Relaxed point defects in Hf7SiO16 (P1)

Each is one defect in a periodic cell, named by the atoms that it adds and removes. Nearby atoms may have rearranged, and its site needn't be the most stable one. Unless it was free, the lattice is the bulk crystal's, which may come from another functional.

Hf in place of one O atom (Hf29O63Si4, charge -2), loosely relaxed in r2SCAN:
96
Lattice="-6.8453 7.3323 0.0054 -0.9916 -0.922 -10.0242 -7.7716 -7.3639 0.0145" pbc="T T T"
Si -4.466 -0.261 -9.957
Hf -8.287 -0.919 -9.855
O -6.554 -4.096 -9.39
O -12.296 -2.124 -9.202
O -10.29 -0.647 -9.153
O -2.857 -0.444 -9.157
O -6.29 3.054 -9.18
O -8.4 1.287 -9.134
O -8.769 -5.945 -9.047
O -4.967 -1.654 -8.916
O -12.289 0.713 -8.786
O -8.397 4.625 -8.81
O -8.816 -2.777 -8.717
O -4.824 0.953 -8.715
O -10.36 2.922 -8.627
O -10.936 -4.399 -8.508
O -14.492 -0.862 -8.379
O -7.386 -0.675 -8.024
Hf -10.663 -2.374 -7.852
Hf -6.762 -2.636 -7.808
Hf -3.357 -2.33 -7.787
Hf -6.716 1.259 -7.839
Hf -7.183 -6.275 -7.735
Hf -10.16 1.028 -7.726
Hf -6.266 4.64 -7.724
Hf -2.807 1.114 -7.619
O -7.386 -4.474 -6.862
O -5.044 -3.07 -6.738
O -6.868 2.938 -6.737
O -12.335 -2.949 -6.624
O -10.569 -0.715 -6.629
O -3.425 -0.653 -6.643
O -8.96 -6.562 -6.482
O -8.562 1.143 -6.518
O -7.381 5.275 -6.157
O -10.079 -3.438 -6.094
O -13.388 0.052 -6.072
O -6.018 0.352 -6.136
O -9.657 3.892 -6.131
O -7.665 -2.146 -5.957
O -11.179 1.794 -6.022
O -3.786 1.864 -5.915
Si -4.356 -3.904 -5.318
Hf -7.82 -0.285 -5.3
Si -11.603 -3.887 -5.238
Hf -8.375 -3.966 -5.143
Hf -7.986 3.447 -5.099
Hf -0.553 -0.472 -4.975
Hf -11.702 -0.135 -5.027
Hf -4.448 -0.115 -4.927
O -5.868 -4.138 -4.389
O -4.37 -2.192 -4.412
O -5.325 3.417 -4.378
O -11.533 -2.029 -4.223
O -8.189 -5.734 -4.03
O -9.469 -0.34 -4.038
O -2.383 -0.305 -3.997
O -7.682 1.74 -3.976
O -10.389 -4.247 -3.853
O -6.387 -0.489 -3.86
O -9.931 3.066 -3.919
O -7.673 4.896 -3.705
O -13.58 -0.555 -3.637
O -8.24 -2.721 -3.544
O -11.549 0.998 -3.402
O -4.302 1.15 -3.327
Hf -6.098 -2.459 -3.128
Hf -5.631 4.842 -2.948
Hf -10.023 -2.109 -2.755
Hf -9.528 1.306 -2.794
Hf -2.302 1.36 -2.784
Hf -6.535 -5.903 -2.672
Hf -3.059 -2.188 -2.633
Hf -6.138 1.308 -2.547
O -6.658 -4.157 -1.775
O -6.228 3.175 -1.766
O -11.783 -2.688 -1.745
O -8.347 -6.349 -1.641
O -7.891 0.9 -1.592
O -10.226 -0.535 -1.509
O -7.015 -1.638 -1.28
O -3.007 -0.391 -1.291
O -8.945 3.814 -1.321
O -6.643 5.653 -1.206
O -9.401 -3.168 -1.067
O -10.564 1.713 -1.091
O -3.092 2.005 -0.969
O -12.687 0.447 -0.838
Hf -4.949 -1.431 -0.722
O -5.302 0.723 -0.585
Hf -7.613 -3.336 -0.201
Si -11.033 0.283 -0.196
Hf -7.301 3.98 -0.203
Hf -10.601 3.427 -0.103
Hf -11.218 -3.601 -0.047
Hf -6.841 7.29 -0.044

Hf in place of one O atom (Hf29O63Si4, charge -4), loosely relaxed in r2SCAN:
96
Lattice="-6.8453 7.3323 0.0054 -0.9916 -0.922 -10.0242 -7.7716 -7.3639 0.0145" pbc="T T T"
Hf -1.061 -0.926 -10.002
Hf -4.895 -4.206 -9.851
Hf -8.181 -0.977 -9.909
O -8.171 1.194 -9.353
O -12.199 -2.325 -9.275
O -2.988 -0.547 -9.294
O -8.799 -6.162 -9.177
O -6.863 -4.346 -9.217
O -5.089 -1.782 -9.196
O -6.302 3.079 -9.215
O -10.731 -4.473 -8.651
O -9.901 -0.678 -8.695
O -4.872 0.975 -8.747
O -8.747 -2.802 -8.637
O -9.895 2.744 -8.576
O -8.201 4.747 -8.639
O -14.224 -0.809 -8.458
O -11.982 1.255 -8.496
O -7.097 -0.803 -8.207
Hf -3.453 -2.535 -8.005
Hf -7.081 -6.142 -7.898
Hf -6.727 1.178 -7.864
Hf -6.583 -2.75 -7.762
Hf -10.619 -2.39 -7.794
Hf -2.853 0.956 -7.78
Hf -6.229 4.632 -7.793
Hf -10.233 1 -7.405
O -6.905 2.906 -6.79
O -7.28 -4.475 -6.741
O -12.322 -3.105 -6.654
O -3.428 -0.688 -6.732
O -8.947 -6.508 -6.646
O -10.872 -0.783 -6.516
O -8.456 0.907 -6.508
O -5.038 -2.844 -6.423
O -10.066 -3.432 -6.063
O -13.369 0.273 -6.1
O -6.04 0.288 -6.063
O -9.631 3.895 -6.087
O -7.171 5.277 -6.064
O -7.655 -2.086 -6.006
O -3.761 1.815 -5.966
O -11.151 1.876 -5.76
Si -11.642 -3.972 -5.271
Hf -8.282 -7.675 -5.155
Hf -8.325 -3.872 -5.156
Si -4.312 -3.804 -5.167
Hf -7.937 3.46 -5.161
Hf -7.78 -0.347 -5.082
Hf -4.387 -0.128 -5.049
Hf -11.813 -0.107 -4.893
O -5.37 3.337 -4.345
O -5.846 -3.958 -4.219
O -11.685 -2.035 -4.194
O -8.193 -5.624 -4.062
O -4.252 -1.971 -4.098
O -9.603 -0.351 -4.112
O -2.249 -0.258 -4.087
O -7.718 1.734 -4.028
O -10.455 -4.219 -3.864
O -9.988 3.212 -3.823
O -13.649 -0.507 -3.688
O -8.191 -2.593 -3.571
O -6.349 -0.521 -3.622
O -7.747 4.796 -3.627
O -4.321 1.079 -3.409
O -11.627 1.105 -3.294
Hf -10.095 -2.219 -2.86
Hf -9.639 1.402 -2.853
Hf -5.7 4.863 -2.92
Hf -6.107 -2.428 -2.81
Hf -2.315 1.349 -2.804
Hf -6.64 -5.827 -2.644
Hf -2.742 -2.149 -2.616
Hf -6.137 1.458 -2.608
O -6.317 3.226 -1.776
O -8.398 -6.342 -1.659
O -6.77 -4.122 -1.699
O -11.86 -2.737 -1.743
O -10.345 -0.62 -1.713
O -4.505 -2.526 -1.639
O -2.952 -0.366 -1.585
O -7.944 0.892 -1.634
O -9.002 3.606 -1.329
O -9.479 -3.277 -1.204
O -6.76 5.703 -1.229
O -7.128 -1.689 -1.115
O -12.814 0.322 -0.999
O -3.234 1.935 -1.035
O -5.346 0.575 -0.844
Si -11.225 0.074 -0.481
Si -3.691 0.43 -0.221
Hf -7.81 -3.353 -0.057
Hf -9.343 1.759 -0.116
Hf -3.477 3.705 -0.061
Hf -7.386 4.121 -0.072

Hf in place of one O atom (Hf29O63Si4, charge +3, atomic moments summing to 0.8 μB), loosely relaxed in r2SCAN:
96
Lattice="-6.8453 7.3323 0.0054 -0.9916 -0.922 -10.0242 -7.7716 -7.3639 0.0145" pbc="T T T"
Si -4.095 -0.289 -9.866
O -6.504 -3.711 -9.406
O -12.296 -2.307 -9.313
O -10.568 -0.592 -9.227
O -8.479 1.187 -9.202
O -6.322 2.901 -9.205
O -8.613 -5.918 -9.059
O -2.637 -0.412 -9.069
O -4.717 -1.74 -9.017
O -8.966 -2.646 -8.832
O -4.769 0.837 -8.719
O -10.257 2.985 -8.708
O -8.281 4.645 -8.727
O -10.87 -4.455 -8.561
O -7.122 -0.928 -8.615
O -12.224 1.292 -8.492
O -14.297 -0.875 -8.335
Hf -6.746 1.092 -7.929
Hf -10.743 -2.403 -7.84
Hf -6.285 4.541 -7.755
Hf -7.162 -6.291 -7.658
Hf -3.205 -2.348 -7.691
Hf -10.276 1.086 -7.656
Hf -6.657 -2.638 -7.587
Hf -2.794 1.17 -7.529
O -7.379 -4.409 -6.884
O -6.928 2.8 -6.785
O -10.779 -0.707 -6.706
O -8.505 0.742 -6.731
O -12.405 -3.056 -6.623
O -4.956 -3.038 -6.621
O -3.331 -0.659 -6.594
O -8.954 -6.427 -6.385
O -6.055 0.078 -6.262
O -10.146 -3.489 -6.114
O -7.295 5.254 -6.126
O -7.792 -2.115 -6.026
O -13.403 0.125 -5.969
O -9.585 3.842 -6.045
O -11.05 1.793 -5.866
O -3.889 1.845 -5.887
Hf -8.442 -4.002 -5.195
Si -11.694 -3.881 -5.208
Si -4.286 -3.924 -5.208
Hf -7.85 -0.311 -5.177
Hf -7.843 3.458 -5.118
Hf -0.523 -0.452 -4.967
Hf -11.725 -0.191 -4.968
Hf -4.474 -0.073 -4.988
O -5.822 -4.091 -4.339
O -11.644 -2.148 -4.271
O -4.33 -2.083 -4.259
O -5.48 3.316 -4.301
O -9.606 -0.393 -4.099
O -7.814 1.655 -4.147
O -8.194 -5.673 -3.973
O -10.424 -4.25 -3.856
O -2.323 -0.311 -3.925
O -6.326 -0.499 -3.79
O -9.987 3.19 -3.759
O -7.74 4.91 -3.657
O -8.186 -2.701 -3.601
O -13.61 -0.549 -3.575
O -11.611 1.004 -3.363
O -4.303 1.082 -3.324
Hf -6.133 -2.483 -3.091
Hf -9.642 1.317 -2.857
Hf -5.676 4.877 -2.859
Hf -10.042 -2.222 -2.83
Hf -2.84 -2.115 -2.777
Hf -2.285 1.386 -2.771
Hf -6.572 -5.844 -2.652
Hf -6.185 1.517 -2.705
O -11.785 -2.747 -1.761
O -6.387 3.248 -1.763
O -6.505 -4.076 -1.686
O -8.001 1.006 -1.746
O -8.302 -6.327 -1.58
O -10.146 -0.596 -1.607
O -3.028 -0.414 -1.291
O -9.056 3.985 -1.261
O -6.967 -1.556 -1.202
O -9.374 -3.232 -1.149
O -6.671 5.661 -1.146
O -10.578 1.714 -1.012
O -5.625 0.714 -0.933
O -3.027 1.942 -0.93
O -12.598 0.381 -0.832
Hf -5.008 -1.166 -0.645
Si -10.979 0.088 -0.353
Hf -7.678 -3.301 -0.129
Hf -10.69 3.458 -0.087
Hf -7.378 3.999 -0.113
Hf -11.225 -3.633 -0.044
Hf -14.453 -0.046 0.007
Hf -7.632 0.129 0.004

Hf in place of one O atom (Hf29O63Si4, charge +1, atomic moments summing to 0.8 μB), loosely relaxed in r2SCAN:
96
Lattice="-6.8453 7.3323 0.0054 -0.9916 -0.922 -10.0242 -7.7716 -7.3639 0.0145" pbc="T T T"
Hf -15.47 -0.943 -9.998
Hf -8.446 -0.843 -9.968
Si -4.195 -0.291 -9.879
O -6.5 -3.858 -9.476
O -12.253 -2.303 -9.315
O -10.484 -0.648 -9.236
O -8.475 1.243 -9.159
O -6.314 2.964 -9.168
O -8.568 -5.988 -9.147
O -2.717 -0.414 -9.075
O -4.841 -1.715 -9.01
O -8.847 -2.702 -8.798
O -4.806 0.87 -8.709
O -10.25 3.014 -8.723
O -8.308 4.683 -8.724
O -10.838 -4.463 -8.559
O -12.189 1.222 -8.479
O -14.287 -0.88 -8.342
O -7.254 -0.74 -8.284
Hf -10.689 -2.41 -7.854
Hf -6.748 1.184 -7.854
Hf -6.706 -2.631 -7.758
Hf -7.15 -6.287 -7.678
Hf -3.279 -2.332 -7.726
Hf -10.231 1.074 -7.695
Hf -6.292 4.57 -7.712
Hf -2.848 1.149 -7.503
O -7.413 -4.419 -6.931
O -5.013 -3.075 -6.718
O -10.706 -0.716 -6.708
O -6.938 2.88 -6.725
O -12.369 -3.034 -6.632
O -3.412 -0.658 -6.596
O -8.534 0.912 -6.608
O -8.966 -6.493 -6.442
O -6.038 0.254 -6.154
O -10.109 -3.467 -6.1
O -9.63 3.873 -6.09
O -7.343 5.278 -6.122
O -7.693 -2.117 -6.016
O -13.401 0.109 -5.979
O -11.08 1.796 -5.912
O -3.856 1.866 -5.859
Si -4.328 -3.907 -5.27
Hf -8.39 -3.987 -5.209
Si -11.67 -3.857 -5.185
Hf -7.822 -0.304 -5.205
Hf -7.941 3.481 -5.074
Hf -11.695 -0.156 -5.002
Hf -0.547 -0.456 -4.948
Hf -4.475 -0.092 -4.917
O -5.869 -4.142 -4.399
O -4.372 -2.176 -4.368
O -11.612 -2.118 -4.286
O -5.434 3.351 -4.288
O -9.568 -0.371 -4.102
O -7.775 1.691 -4.069
O -8.208 -5.699 -4.005
O -2.377 -0.303 -3.95
O -10.427 -4.244 -3.834
O -6.332 -0.504 -3.778
O -9.963 3.151 -3.824
O -7.722 4.936 -3.66
O -8.21 -2.704 -3.615
O -13.599 -0.547 -3.584
O -11.585 1.005 -3.374
O -4.319 1.103 -3.278
Hf -6.133 -2.508 -3.15
Hf -5.683 4.881 -2.864
Hf -10.038 -2.223 -2.841
Hf -9.599 1.309 -2.839
Hf -2.298 1.369 -2.754
Hf -6.57 -5.884 -2.681
Hf -2.976 -2.152 -2.69
Hf -6.194 1.502 -2.634
O -6.568 -4.117 -1.76
O -11.786 -2.734 -1.758
O -7.979 0.984 -1.682
O -6.34 3.249 -1.725
O -8.31 -6.336 -1.6
O -10.157 -0.609 -1.633
O -6.987 -1.606 -1.279
O -2.971 -0.389 -1.272
O -9.004 3.882 -1.303
O -9.382 -3.232 -1.141
O -6.671 5.677 -1.139
O -10.563 1.669 -1.009
O -3.077 1.961 -0.927
Hf -4.997 -1.292 -0.757
O -12.594 0.358 -0.831
O -5.585 0.68 -0.841
Si -10.953 0.069 -0.356
Hf -7.646 -3.345 -0.183
Hf -10.636 3.42 -0.104
Hf -7.378 4.024 -0.104
Hf -11.226 -3.61 -0.036

Hf in place of one O atom (Hf29O63Si4, charge +5, atomic moments summing to 0.6 μB), loosely relaxed in r2SCAN:
96
Lattice="-6.8453 7.3323 0.0054 -0.9916 -0.922 -10.0242 -7.7716 -7.3639 0.0145" pbc="T T T"
Si -4.01 -0.278 -9.795
O -6.464 -3.647 -9.364
O -12.321 -2.308 -9.319
O -6.338 2.875 -9.263
O -10.603 -0.57 -9.223
O -8.481 1.139 -9.216
O -8.615 -5.842 -9.015
O -9.051 -2.625 -8.952
O -2.574 -0.391 -9.001
O -4.653 -1.738 -8.889
O -7.076 -1.024 -8.758
O -4.743 0.826 -8.688
O -10.276 2.935 -8.688
O -8.272 4.61 -8.747
O -10.905 -4.451 -8.577
O -12.224 1.27 -8.507
O -14.313 -0.856 -8.363
Hf -6.731 1.056 -7.959
Hf -10.756 -2.411 -7.858
Hf -6.264 4.55 -7.812
Hf -7.162 -6.278 -7.664
Hf -10.244 1.034 -7.678
Hf -3.105 -2.345 -7.585
Hf -6.535 -2.577 -7.486
Hf -2.787 1.232 -7.49
O -7.23 -4.381 -6.881
O -8.47 0.736 -6.763
O -6.831 2.762 -6.836
O -10.745 -0.737 -6.696
O -12.423 -3.028 -6.622
O -4.853 -2.961 -6.451
O -3.219 -0.647 -6.492
O -8.928 -6.261 -6.325
O -6.056 -0.094 -6.334
O -10.164 -3.558 -6.171
O -7.357 5.26 -6.206
O -7.872 -2.128 -6.092
O -13.418 0.092 -5.999
O -9.537 3.709 -6.032
O -11.073 1.708 -5.879
O -3.953 1.843 -5.884
Hf -8.444 -4.062 -5.281
Si -11.71 -3.877 -5.226
Hf -7.897 -0.34 -5.195
Si -11.105 3.253 -5.212
Hf -7.725 3.421 -5.194
Hf -0.53 -0.439 -5.009
Hf -11.747 -0.236 -4.987
Hf -4.49 -0.06 -4.973
O -5.778 -4.036 -4.344
O -11.66 -2.179 -4.281
O -5.53 3.314 -4.32
O -7.878 1.663 -4.188
O -9.633 -0.418 -4.097
O -8.165 -5.626 -3.941
O -10.437 -4.243 -3.888
O -2.24 -0.266 -3.853
O -4.358 -1.815 -3.827
O -6.404 -0.461 -3.801
O -8.172 -2.711 -3.664
O -10.079 3.236 -3.735
O -7.74 4.891 -3.726
O -13.644 -0.562 -3.596
O -11.639 0.98 -3.392
O -4.316 1.104 -3.319
Hf -6.222 -2.487 -3.095
Hf -9.686 1.324 -2.88
Hf -5.688 4.878 -2.853
Hf -10.047 -2.232 -2.85
Hf -2.674 -2.1 -2.8
Hf -2.279 1.449 -2.771
Hf -6.229 1.539 -2.76
Hf -6.573 -5.857 -2.633
O -11.791 -2.744 -1.775
O -8.043 1.024 -1.788
O -6.458 3.26 -1.797
O -6.406 -4.059 -1.668
O -8.303 -6.297 -1.552
O -10.124 -0.611 -1.593
O -9.352 -3.272 -1.205
O -6.874 -1.549 -1.234
O -3.087 -0.456 -1.196
O -9.166 4.036 -1.208
O -6.777 5.65 -1.193
O -5.691 0.753 -0.977
O -10.615 1.713 -1.015
O -12.614 0.335 -0.865
O -2.994 1.915 -0.897
Hf -4.999 -0.99 -0.482
Si -10.997 0.075 -0.366
Hf -11.231 -3.647 -0.066
Hf -7.675 -3.29 -0.145
Hf -7.708 0.128 -0.061
Hf -7.409 3.974 -0.112
Hf -14.459 -0.073 -0.017
Hf -10.767 3.429 -0.023

Hf in place of one O atom (Hf29O63Si4, charge -1, atomic moments summing to 0.7 μB), loosely relaxed in r2SCAN:
96
Lattice="-6.8453 7.3323 0.0054 -0.9916 -0.922 -10.0242 -7.7716 -7.3639 0.0145" pbc="T T T"
Si -4.426 -0.26 -9.965
Hf -8.298 -0.904 -9.894
O -6.526 -4.045 -9.411
O -12.29 -2.14 -9.197
O -10.303 -0.654 -9.168
O -2.846 -0.419 -9.158
O -6.304 3.056 -9.166
O -8.737 -5.937 -9.053
O -8.411 1.288 -9.14
O -4.946 -1.674 -8.947
O -12.271 0.753 -8.775
O -8.399 4.648 -8.785
O -8.815 -2.775 -8.74
O -4.852 0.933 -8.739
O -10.348 2.923 -8.662
O -10.938 -4.413 -8.512
O -14.471 -0.861 -8.365
O -7.362 -0.677 -8.08
Hf -6.76 -2.627 -7.807
Hf -10.662 -2.39 -7.846
Hf -3.355 -2.324 -7.775
Hf -6.731 1.253 -7.835
Hf -7.169 -6.279 -7.722
Hf -10.164 1.021 -7.724
Hf -6.266 4.633 -7.706
Hf -2.805 1.121 -7.608
O -7.382 -4.462 -6.877
O -5.045 -3.064 -6.734
O -6.884 2.931 -6.721
O -12.347 -2.973 -6.599
O -10.599 -0.724 -6.644
O -3.416 -0.651 -6.644
O -8.959 -6.539 -6.475
O -8.56 1.09 -6.526
O -10.085 -3.452 -6.09
O -13.389 0.052 -6.061
O -6.022 0.333 -6.136
O -9.664 3.88 -6.14
O -7.39 5.278 -6.147
O -7.672 -2.132 -5.963
O -11.178 1.787 -6.027
O -3.8 1.854 -5.9
Si -4.352 -3.917 -5.32
Hf -7.802 -0.287 -5.258
Hf -8.374 -3.972 -5.159
Si -11.614 -3.897 -5.21
Hf -7.999 3.466 -5.099
Hf -0.554 -0.462 -4.973
Hf -11.702 -0.145 -5.024
Hf -4.447 -0.108 -4.937
O -5.865 -4.15 -4.4
O -4.365 -2.183 -4.394
O -5.336 3.362 -4.304
O -11.562 -2.05 -4.225
O -8.189 -5.724 -4.025
O -9.486 -0.354 -4.047
O -2.373 -0.303 -3.996
O -7.694 1.734 -4.007
O -9.937 3.063 -3.927
O -10.405 -4.252 -3.842
O -6.349 -0.498 -3.818
O -7.679 4.899 -3.691
O -8.235 -2.724 -3.551
O -13.588 -0.545 -3.626
O -11.55 0.993 -3.399
O -4.302 1.092 -3.301
Hf -6.108 -2.488 -3.145
Hf -5.646 4.869 -2.923
Hf -10.032 -2.125 -2.764
Hf -9.535 1.297 -2.807
Hf -2.294 1.358 -2.781
Hf -6.535 -5.904 -2.67
Hf -3.051 -2.179 -2.623
Hf -6.146 1.444 -2.599
O -6.616 -4.149 -1.768
O -11.789 -2.679 -1.736
O -6.246 3.221 -1.727
O -8.337 -6.324 -1.627
O -7.872 0.924 -1.636
O -10.208 -0.552 -1.517
O -6.979 -1.633 -1.29
O -2.991 -0.391 -1.296
O -8.957 3.82 -1.324
O -6.663 5.67 -1.187
O -9.401 -3.177 -1.074
O -10.532 1.692 -1.079
O -3.101 2.008 -0.976
O -12.665 0.442 -0.831
Hf -4.964 -1.412 -0.707
O -5.344 0.692 -0.684
Hf -7.627 -3.343 -0.207
Si -11.008 0.255 -0.199
Hf -7.34 4.009 -0.157
Hf -10.621 3.404 -0.121
Hf -11.236 -3.601 -0.043
Hf -14.59 -0.053 -0.018

Hf in place of one O atom (Hf29O63Si4, charge -3, atomic moments summing to 0.7 μB), loosely relaxed in r2SCAN:
96
Lattice="-6.8453 7.3323 0.0054 -0.9916 -0.922 -10.0242 -7.7716 -7.3639 0.0145" pbc="T T T"
Hf -1.036 -0.917 -10.005
Hf -8.172 -0.97 -9.899
Hf -4.954 -4.192 -9.835
O -8.116 1.197 -9.356
O -12.181 -2.277 -9.271
O -2.97 -0.581 -9.283
O -8.823 -6.163 -9.163
O -6.897 -4.361 -9.204
O -5.053 -1.846 -9.237
O -6.259 3.091 -9.207
O -4.862 0.942 -8.769
O -10.74 -4.47 -8.662
O -9.891 -0.651 -8.697
O -9.951 2.712 -8.704
O -8.218 4.717 -8.658
O -8.755 -2.783 -8.637
O -12 1.257 -8.5
O -14.242 -0.813 -8.449
O -7.057 -0.819 -8.22
Hf -7.103 -6.146 -7.883
Hf -3.462 -2.525 -7.94
Hf -6.702 1.164 -7.857
Hf -10.621 -2.371 -7.797
Hf -2.85 0.952 -7.79
Hf -6.23 4.637 -7.784
Hf -6.594 -2.766 -7.733
Hf -10.259 1.012 -7.382
O -6.899 2.898 -6.797
O -7.3 -4.483 -6.722
O -12.327 -3.101 -6.659
O -3.438 -0.694 -6.735
O -8.961 -6.526 -6.637
O -10.883 -0.765 -6.52
O -8.466 0.902 -6.529
O -5.05 -2.827 -6.387
O -10.079 -3.433 -6.073
O -13.379 0.257 -6.096
O -6.05 0.29 -6.056
O -9.639 3.849 -6.1
O -7.191 5.27 -6.074
O -7.676 -2.089 -5.999
O -3.77 1.807 -5.976
O -11.182 1.877 -5.747
Si -11.642 -3.978 -5.28
Hf -7.931 3.45 -5.171
Hf -8.282 -7.688 -5.147
Hf -8.351 -3.875 -5.143
Si -4.339 -3.81 -5.147
Hf -7.788 -0.351 -5.088
Hf -4.396 -0.125 -5.055
Hf -11.826 -0.11 -4.882
O -5.371 3.334 -4.352
O -5.86 -3.968 -4.192
O -11.69 -2.036 -4.192
O -8.2 -5.634 -4.054
O -4.271 -1.984 -4.127
O -9.612 -0.355 -4.12
O -2.257 -0.276 -4.085
O -7.722 1.734 -4.025
O -10.447 -4.229 -3.877
O -9.983 3.214 -3.823
O -13.645 -0.505 -3.677
O -8.203 -2.591 -3.568
O -6.355 -0.515 -3.623
O -7.744 4.801 -3.639
O -4.312 1.066 -3.402
O -11.625 1.101 -3.288
Hf -10.101 -2.209 -2.861
Hf -9.636 1.396 -2.878
Hf -5.696 4.864 -2.93
Hf -6.129 -2.425 -2.802
Hf -2.298 1.344 -2.814
Hf -2.768 -2.135 -2.692
Hf -6.632 -5.81 -2.636
Hf -6.129 1.445 -2.609
O -6.296 3.222 -1.77
O -8.386 -6.337 -1.652
O -6.777 -4.112 -1.683
O -11.857 -2.728 -1.745
O -4.519 -2.507 -1.658
O -10.314 -0.603 -1.715
O -2.907 -0.411 -1.572
O -7.948 0.915 -1.621
O -8.974 3.804 -1.285
O -9.484 -3.291 -1.218
O -6.736 5.705 -1.211
O -7.15 -1.679 -1.109
O -12.778 0.359 -0.975
O -3.218 1.91 -1.046
O -5.33 0.555 -0.854
Si -11.18 0.093 -0.472
Si -3.674 0.408 -0.232
Hf -9.292 1.834 -0.097
Hf -3.464 3.686 -0.085
Hf -7.314 4.09 -0.067
Hf -7.829 -3.348 -0.049

Si in place of one O atom (Hf28O63Si5, charge +2), loosely relaxed in r2SCAN:
96
Lattice="-6.8453 7.3323 0.0054 -0.9916 -0.922 -10.0242 -7.7716 -7.3639 0.0145" pbc="T T T"
O -6.757 -4.256 -9.22
O -12.022 -2.434 -9.236
O -4.947 -2.114 -9.212
O -2.943 -0.613 -9.212
O -8.852 -6.086 -9.089
O -10.135 -0.713 -9.137
O -8.383 1.288 -9.124
O -6.262 3.006 -9.144
O -4.923 0.736 -8.823
O -8.808 -2.804 -8.69
O -12.189 1.064 -8.703
O -8.305 4.665 -8.699
O -10.879 -4.539 -8.567
O -10.277 2.973 -8.636
O -14.246 -0.897 -8.47
O -7.126 -0.85 -8.375
Hf -6.732 1.154 -7.851
Hf -7.234 -6.228 -7.76
Hf -3.332 -2.347 -7.811
Hf -6.753 -2.734 -7.733
Hf -10.58 -2.478 -7.673
Hf -2.864 0.985 -7.736
Hf -10.166 1.057 -7.703
Hf -6.259 4.585 -7.724
O -7.402 -4.486 -6.76
O -5.06 -3.046 -6.653
O -10.781 -0.702 -6.688
O -3.467 -0.705 -6.678
O -6.938 2.859 -6.736
O -8.984 -6.64 -6.6
O -12.349 -3.087 -6.591
O -8.534 0.815 -6.603
O -7.78 -2.09 -6.096
O -13.374 0.198 -6.07
O -6.087 0.212 -6.132
O -9.642 3.943 -6.075
O -7.256 5.255 -6.098
O -10.103 -3.513 -6.024
O -11.092 1.838 -5.912
O -3.821 1.799 -5.926
Si -11.675 -3.987 -5.21
Si -4.331 -3.867 -5.246
Hf -8.367 -3.907 -5.127
Hf -7.81 -0.356 -5.126
Hf -7.942 3.485 -5.122
Hf -8.27 -7.755 -5.048
Hf -11.714 -0.058 -4.96
Hf -4.461 -0.08 -5.016
O -5.86 -4.045 -4.291
O -4.335 -2.048 -4.278
O -11.627 -1.991 -4.207
O -5.376 3.33 -4.24
O -8.254 -5.664 -4.107
O -2.312 -0.303 -4.072
O -9.596 -0.243 -4.102
O -7.738 1.721 -4.037
O -10.447 -4.191 -3.808
O -9.925 3.166 -3.839
O -8.188 -2.501 -3.652
O -6.329 -0.458 -3.677
O -13.587 -0.453 -3.637
O -7.698 4.901 -3.633
O -4.298 1.065 -3.37
O -11.544 1.054 -3.203
Hf -6.131 -2.395 -2.93
Hf -5.622 4.961 -2.87
Hf -6.641 -5.751 -2.764
Hf -10.068 -2.213 -2.849
Hf -2.773 -2.02 -2.81
Hf -9.512 1.379 -2.85
Hf -2.301 1.352 -2.795
Hf -6.09 1.56 -2.654
O -6.798 -4.016 -1.82
O -4.506 -2.48 -1.779
O -8.381 -6.323 -1.705
O -11.775 -2.545 -1.679
O -6.211 3.294 -1.694
O -9.754 -0.647 -1.581
O -7.889 1.152 -1.601
O -2.91 -0.418 -1.516
O -9.449 -3.307 -1.188
O -7.057 -1.635 -1.153
O -8.993 4.11 -1.213
O -6.586 5.751 -1.133
O -3.201 1.912 -1.04
O -5.335 0.578 -0.836
O -12.934 1.021 -0.825
Si -11.442 1.567 -0.366
Si -3.679 0.436 -0.182
Hf -7.747 -3.357 -0.141
Si -10.382 -0.304 -0.133
Hf -7.2 0.005 -0.051
Hf -3.462 3.655 -0.088
Hf -7.299 4.042 -0.099
Hf -7.804 -7.298 0.005
Hf -3.906 -3.212 -0.043
